Relaxed structures: HfAs2O6F2

In HfAs2O6F2, every Hf atom was replaced by Ti, Zr or Sn. Each began in the structure of HfAs2O6F2, and the atoms and the lattice relaxed within its symmetry.

TiAs2O6F2 (P-3m1), unstable to distortion according to a learned potential, relaxed in HSE06+D3 (VASP):
{"group": "P-3m1", "cell": {"a": 5.466, "c": 6.052}, "sites": [["As", "2d", "1/3", "2/3", 0.2533], ["F", "2d", "1/3", "2/3", 0.5347], ["O", "6i", 0.1639, 0.3278, 0.1877], ["Ti", "1a", 0, 0, 0]]}

TiAs2O6F2 (P-3m1), unstable to distortion according to a learned potential, relaxed in rVV10 (our DFT code):
{"group": "P-3m1", "cell": {"a": 5.554, "c": 5.833}, "sites": [["As", "2d", "1/3", "2/3", 0.2638], ["F", "2d", "1/3", "2/3", 0.5624], ["O", "6i", 0.1629, 0.3258, 0.1993], ["Ti", "1a", 0, 0, 0]]}

TiAs2O6F2 (P-3m1), unstable to distortion according to a learned potential, relaxed in r2SCAN+D3(BJ) (our DFT code):
{"group": "P-3m1", "cell": {"a": 5.472, "c": 5.859}, "sites": [["As", "2d", "1/3", "2/3", 0.2606], ["F", "2d", "1/3", "2/3", 0.5507], ["O", "6i", 0.164, 0.3281, 0.1948], ["Ti", "1a", 0, 0, 0]]}

ZrAs2O6F2 (P-3m1), relaxed in rVV10 (our DFT code):
{"group": "P-3m1", "cell": {"a": 5.766, "c": 5.738}, "sites": [["As", "2d", "1/3", "2/3", 0.281], ["F", "2d", "1/3", "2/3", 0.5849], ["O", "6i", 0.1698, 0.3396, 0.2114], ["Zr", "1a", 0, 0, 0]]}

SnAs2O6F2 (P-3m1), unstable to distortion according to a learned potential, relaxed in rVV10 (our DFT code) (doubtful: two programs disagree under rVV10):
{"group": "P-3m1", "cell": {"a": 5.647, "c": 5.876}, "sites": [["As", "2d", "1/3", "2/3", 0.2708], ["F", "2d", "1/3", "2/3", 0.5668], ["O", "6i", 0.1644, 0.3288, 0.2171], ["Sn", "1a", 0, 0, 0]]}

SnAs2O6F2 (P-3m1), unstable to distortion according to a learned potential, relaxed in r2SCAN+D3(BJ) (our DFT code) (doubtful: two programs disagree under rVV10):
{"group": "P-3m1", "cell": {"a": 5.557, "c": 5.93}, "sites": [["As", "2d", "1/3", "2/3", 0.2657], ["F", "2d", "1/3", "2/3", 0.5519], ["O", "6i", 0.166, 0.332, 0.2071], ["Sn", "1a", 0, 0, 0]]}

TiAs2O6F2 (P-3m1), held on the lattice of HfAs2O6F2, relaxed in HSE06+D3 (VASP):
{"group": "P-3m1", "cell": {"a": 5.641, "c": 6.101}, "sites": [["As", "2d", "1/3", "2/3", 0.2388], ["F", "2d", "1/3", "2/3", 0.5178], ["O", "6i", 0.1668, 0.3335, 0.1779], ["Ti", "1a", 0, 0, 0]]}

TiAs2O6F2 (P-3m1), held on the lattice of HfAs2O6F2, relaxed in rVV10 (our DFT code):
{"group": "P-3m1", "cell": {"a": 5.737, "c": 5.771}, "sites": [["As", "2d", "1/3", "2/3", 0.2531], ["F", "2d", "1/3", "2/3", 0.5552], ["O", "6i", 0.1657, 0.3314, 0.193], ["Ti", "1a", 0, 0, 0]]}

TiAs2O6F2 (P-3m1), held on the lattice of HfAs2O6F2, relaxed in r2SCAN+D3(BJ) (our DFT code):
{"group": "P-3m1", "cell": {"a": 5.654, "c": 5.856}, "sites": [["As", "2d", "1/3", "2/3", 0.2475], ["F", "2d", "1/3", "2/3", 0.5379], ["O", "6i", 0.167, 0.334, 0.1862], ["Ti", "1a", 0, 0, 0]]}
